Relaxed structures: P4/mmm TaRu(101) on Fd-3m HfMo2(110)

3 cells of TaRu(101) on 1 of HfMo2(110), with [1-1-1] along [1-10]; the film is strained by +1.1% and −4.3% in the plane and +1.8% along its normal. The learned potential PET-MAD placed the film on the substrate, for up to three pairs of terminations. DFT then relaxed up to 6 Å on each side of the interface, with the rest of the substrate held and the rest of the film rigid, and the same atoms of each slab alone.

The interface (10 Hf, 20 Mo, 18 Ru and 18 Ta atoms), relaxed in r2SCAN+rVV10:
66
Lattice="5.3282 0 0 0 7.5353 0 0 0 40.32" pbc="T T F"
Mo 2.678 2.856 7.459
Mo 0.01 6.558 7.454
Mo 1.338 0.939 8.552
Mo 4 0.94 8.555
Hf 0.005 3.778 8.628
Hf 2.67 5.647 8.623
Mo 2.667 2.85 9.905
Mo 0.004 6.57 9.907
Hf 2.665 0.003 11.222
Hf 0 1.888 11.223
Mo 1.333 4.71 11.243
Mo 3.997 4.71 11.241
Mo 2.664 2.826 12.546
Mo 0 6.593 12.546
Mo 1.332 0.942 13.878
Mo 3.996 0.942 13.878
Hf 0 3.768 13.878
Hf 2.664 5.651 13.878
Mo 2.659 2.83 15.2
Mo 5.324 6.599 15.214
Hf 5.316 1.879 16.527
Mo 3.981 4.721 16.543
Hf 2.668 7.532 16.539
Mo 1.316 4.735 16.562
Mo 2.65 2.839 17.875
Mo 0.001 6.642 17.946
Hf 5.301 3.732 19.114
Hf 2.604 5.667 19.149
Mo 1.361 0.973 19.202
Mo 4.035 0.953 19.203
Ta 2.535 2.697 20.791
Ta 0.486 7.315 21.325
Ta 4.107 4.906 21.542
Ru 3.145 7.402 21.53
Ru 5.047 2.331 21.552
Ru 1.385 4.89 21.636
Ru 1.407 1.096 23.737
Ta 4.049 1.149 23.656
Ta 0.598 3.583 23.729
Ru 3.224 3.641 23.753
Ta 2.294 6.168 23.757
Ru 4.953 6.159 23.78
Ru 4.989 2.358 25.884
Ru 1.436 4.881 25.894
Ru 3.225 7.399 25.898
Ta 2.354 2.342 26.105
Ta 4.122 4.852 26.103
Ta 0.568 7.389 26.092
Ru 1.836 0.825 28.359
Ta 4.5 0.825 28.359
Ta 0.948 3.336 28.359
Ru 3.612 3.336 28.359
Ru 0.06 5.848 28.359
Ta 2.724 5.848 28.359
Ru 0.107 2.047 30.661
Ta 2.768 2.053 30.655
Ru 1.883 4.559 30.661
Ta 4.544 4.564 30.655
Ta 0.992 7.076 30.655
Ru 3.659 7.071 30.661
Ru 1.883 0.791 32.737
Ru 3.659 3.303 32.737
Ru 0.106 5.815 32.737
Ta 4.545 0.802 32.992
Ta 0.992 3.313 32.992
Ta 2.768 5.825 32.992

The slab of Fd-3m HfMo2(110) alone (10 Hf and 20 Mo atoms), relaxed in r2SCAN+rVV10:
30
Lattice="5.3282 0 0 0 7.5353 0 0 0 25.6" pbc="T T F"
Mo 2.678 2.856 6.981
Mo 0.01 6.558 6.977
Mo 1.338 0.939 8.074
Mo 4 0.94 8.077
Hf 2.67 5.647 8.145
Hf 0.005 3.778 8.15
Mo 2.667 2.85 9.428
Mo 0.004 6.57 9.429
Hf 2.665 0.003 10.744
Hf 0 1.888 10.745
Mo 1.333 4.71 10.765
Mo 3.997 4.71 10.763
Mo 2.664 2.826 12.068
Mo 0 6.593 12.068
Mo 1.332 0.942 13.4
Mo 3.996 0.942 13.4
Hf 0 3.768 13.4
Hf 2.664 5.651 13.4
Mo 2.664 2.827 14.711
Mo 5.327 6.591 14.711
Hf 2.664 0.022 16.058
Hf 0.001 1.86 16.057
Mo 1.33 4.71 16.073
Mo 3.994 4.707 16.068
Mo 2.662 2.785 17.417
Mo 0.003 6.632 17.417
Hf 0 3.714 18.539
Hf 2.666 5.702 18.539
Mo 4.004 0.931 18.601
Mo 1.341 0.95 18.622

The strained slab of P4/mmm TaRu(101) alone (18 Ru and 18 Ta atoms), relaxed in r2SCAN+rVV10:
36
Lattice="5.3282 0 0 0 7.5353 0 0 0 25.6" pbc="T T F"
Ta 0.13 0.052 6.922
Ta 1.906 2.564 6.922
Ta 3.682 5.076 6.922
Ru 2.796 0.052 7.218
Ru 4.572 2.563 7.218
Ru 1.02 5.075 7.218
Ru 1.012 1.314 9.281
Ta 3.677 1.316 9.278
Ta 0.125 3.827 9.278
Ru 2.788 3.825 9.281
Ta 1.901 6.339 9.278
Ru 4.564 6.337 9.281
Ru 2.82 0.042 11.457
Ru 4.596 2.554 11.457
Ru 1.044 5.066 11.457
Ta 0.17 0.028 11.68
Ta 1.946 2.539 11.68
Ta 3.722 5.051 11.68
Ru 1.448 1.009 13.932
Ta 4.112 1.009 13.932
Ta 0.56 3.52 13.932
Ru 3.224 3.52 13.932
Ta 2.336 6.032 13.932
Ru 5 6.032 13.932
Ta 2.379 2.237 16.229
Ru 5.047 2.231 16.234
Ru 1.495 4.743 16.234
Ta 4.155 4.749 16.229
Ta 0.603 7.26 16.229
Ru 3.271 7.255 16.234
Ru 1.494 0.975 18.311
Ru 3.27 3.487 18.311
Ru 5.046 5.999 18.311
Ta 4.156 0.986 18.566
Ta 0.604 3.497 18.566
Ta 2.38 6.009 18.566

The interface (10 Hf, 20 Mo, 18 Ru and 18 Ta atoms), relaxed in r2SCAN+rVV10:
66
Lattice="5.3282 0 0 0 7.5353 0 0 0 38.4" pbc="T T F"
Hf 0.004 1.958 6.712
Mo 1.347 4.705 6.66
Mo 4.012 4.718 6.666
Hf 2.664 7.462 6.712
Mo 2.671 2.847 7.799
Mo 0.002 6.579 7.804
Mo 1.33 0.94 9.169
Mo 3.995 0.946 9.169
Hf 0.001 3.805 9.224
Hf 2.663 5.62 9.225
Mo 2.662 2.804 10.55
Mo 5.327 6.613 10.551
Hf 2.664 0 11.85
Hf 0 1.884 11.85
Mo 1.332 4.71 11.85
Mo 3.996 4.71 11.85
Mo 2.664 2.826 13.182
Mo 0 6.593 13.182
Mo 1.332 0.942 14.514
Mo 3.996 0.941 14.504
Hf 5.325 3.774 14.524
Hf 2.665 5.646 14.524
Mo 2.672 2.818 15.826
Mo 5.317 6.602 15.827
Hf 2.663 0.009 17.21
Hf 5.323 1.878 17.209
Mo 1.329 4.712 17.19
Mo 3.993 4.711 17.173
Mo 2.733 2.821 18.393
Mo 5.248 6.604 18.393
Ta 0.309 3.546 19.837
Ta 2.344 5.879 19.843
Ta 3.993 0.946 20.023
Ru 1.326 0.945 20.204
Ru 3.072 3.519 20.675
Ru 4.908 5.905 20.674
Ta 2.161 2.18 22.533
Ta 0.484 7.248 22.535
Ru 4.878 2.191 22.599
Ru 3.088 7.242 22.591
Ru 1.324 4.713 22.688
Ta 3.991 4.713 22.681
Ru 1.343 0.939 24.786
Ru 3.125 3.42 24.805
Ru 4.883 5.993 24.79
Ta 4.019 0.925 24.911
Ta 0.482 3.439 24.949
Ta 2.231 5.955 24.95
Ta 2.584 1.935 27.229
Ru 5.248 1.935 27.229
Ru 1.696 4.446 27.229
Ta 4.36 4.446 27.229
Ta 0.808 6.958 27.229
Ru 3.472 6.958 27.229
Ru 1.743 0.645 29.532
Ta 4.403 0.651 29.526
Ta 0.851 3.163 29.526
Ru 3.519 3.157 29.532
Ta 2.627 5.675 29.526
Ru 5.295 5.669 29.532
Ru 5.294 1.901 31.608
Ru 1.742 4.413 31.608
Ru 3.518 6.925 31.608
Ta 2.628 1.912 31.863
Ta 4.404 4.423 31.863
Ta 0.852 6.935 31.863

The slab of Fd-3m HfMo2(110) alone (10 Hf and 20 Mo atoms), relaxed in r2SCAN+rVV10:
30
Lattice="5.3282 0 0 0 7.5353 0 0 0 25.6" pbc="T T F"
Hf 0.004 1.958 7.048
Mo 1.347 4.705 6.995
Mo 4.012 4.718 7.002
Hf 2.664 7.462 7.048
Mo 2.671 2.847 8.135
Mo 0.002 6.579 8.14
Mo 1.33 0.94 9.505
Mo 3.995 0.946 9.505
Hf 0.001 3.805 9.56
Hf 2.663 5.62 9.561
Mo 2.662 2.804 10.886
Mo 5.327 6.613 10.887
Hf 2.664 0 12.186
Hf 0 1.884 12.186
Mo 1.332 4.71 12.186
Mo 3.996 4.71 12.186
Mo 2.664 2.826 13.518
Mo 0 6.593 13.518
Mo 1.333 0.942 14.815
Mo 3.997 0.942 14.815
Hf 0 3.781 14.864
Hf 2.664 5.638 14.864
Mo 2.665 2.814 16.183
Mo 0.001 6.605 16.182
Hf 2.665 0.008 17.419
Hf 0.001 1.876 17.419
Mo 1.333 4.71 17.573
Mo 3.997 4.709 17.566
Mo 2.663 2.745 18.603
Mo 0.006 6.674 18.603

The interface (10 Hf, 20 Mo, 18 Ru and 18 Ta atoms), relaxed in r2SCAN+rVV10:
66
Lattice="5.3282 0 0 0 7.5353 0 0 0 40.32" pbc="T T F"
Mo 2.666 2.74 7.336
Mo 1.298 0.85 8.361
Mo 4.041 0.853 8.359
Hf 0.001 3.635 8.427
Hf 2.668 5.571 8.421
Mo 0.006 6.586 9.533
Mo 2.665 2.809 9.733
Hf 2.665 0 10.974
Hf 5.327 1.858 11.014
Mo 1.316 4.734 10.987
Mo 4.012 4.734 10.987
Mo 2.663 2.843 12.329
Mo 5.326 6.585 12.329
Mo 1.332 0.942 13.641
Mo 3.996 0.942 13.641
Hf 0 3.768 13.641
Hf 2.664 5.651 13.641
Mo 2.667 2.843 14.93
Mo 5.321 6.6 14.984
Hf 0.01 1.878 16.299
Mo 1.3 4.761 16.331
Mo 3.978 4.752 16.332
Hf 2.659 7.529 16.306
Mo 2.67 2.755 17.486
Mo 5.312 6.639 17.736
Hf 5.197 3.849 19.04
Hf 2.604 5.852 19.002
Mo 1.377 0.986 19.066
Mo 4.05 0.97 19.07
Mo 2.439 3.318 19.768
Ta 5.19 6.798 20.788
Ru 0.602 1.943 21.643
Ta 3.374 1.882 21.604
Ru 2.421 7.031 21.61
Ta 1.472 4.543 21.675
Ru 4.189 4.532 21.71
Ta 1.482 0.681 23.788
Ta 3.341 5.77 23.824
Ru 4.179 0.712 23.873
Ru 2.396 3.207 23.884
Ta 5.066 3.216 23.865
Ru 0.646 5.755 23.893
Ru 0.666 1.975 26.017
Ru 4.196 4.489 26.009
Ru 2.43 7.013 26.021
Ta 3.339 1.985 26.224
Ta 1.56 4.521 26.23
Ta 5.114 7.024 26.232
Ta 1.94 1 28.484
Ru 4.604 1 28.484
Ta 0.164 3.512 28.484
Ru 2.828 3.512 28.484
Ru 1.052 6.023 28.484
Ta 3.716 6.023 28.484
Ru 1.099 2.289 30.786
Ta 3.759 2.284 30.781
Ta 1.983 4.795 30.781
Ru 4.651 4.801 30.786
Ta 0.207 7.307 30.781
Ru 2.875 7.313 30.786
Ru 4.651 1.033 32.862
Ru 2.874 3.545 32.862
Ru 1.098 6.057 32.862
Ta 1.984 1.023 33.117
Ta 0.208 3.535 33.117
Ta 3.76 6.046 33.117

The slab of Fd-3m HfMo2(110) alone (10 Hf and 20 Mo atoms), relaxed in r2SCAN+rVV10:
30
Lattice="5.3282 0 0 0 7.5353 0 0 0 25.92" pbc="T T F"
Mo 2.666 2.74 6.649
Mo 1.298 0.85 7.674
Mo 4.041 0.853 7.672
Hf 0.001 3.635 7.739
Hf 2.668 5.571 7.733
Mo 0.006 6.586 8.845
Mo 2.665 2.809 9.046
Hf 2.665 0 10.287
Hf 5.327 1.858 10.326
Mo 1.316 4.734 10.3
Mo 4.012 4.734 10.299
Mo 2.663 2.843 11.642
Mo 5.326 6.585 11.642
Mo 1.332 0.942 12.954
Mo 3.996 0.942 12.954
Hf 0 3.768 12.954
Hf 2.664 5.651 12.954
Mo 2.664 2.808 14.252
Mo 0 6.599 14.293
Hf 2.664 0.009 15.64
Hf 0 1.863 15.617
Mo 1.325 4.733 15.601
Mo 4.004 4.733 15.601
Mo 2.664 2.839 16.872
Mo 0 6.68 17.034
Hf 0 3.71 18.142
Hf 2.664 5.618 18.15
Mo 1.307 0.93 18.27
Mo 4.021 0.931 18.27
Mo 2.664 2.813 19.328
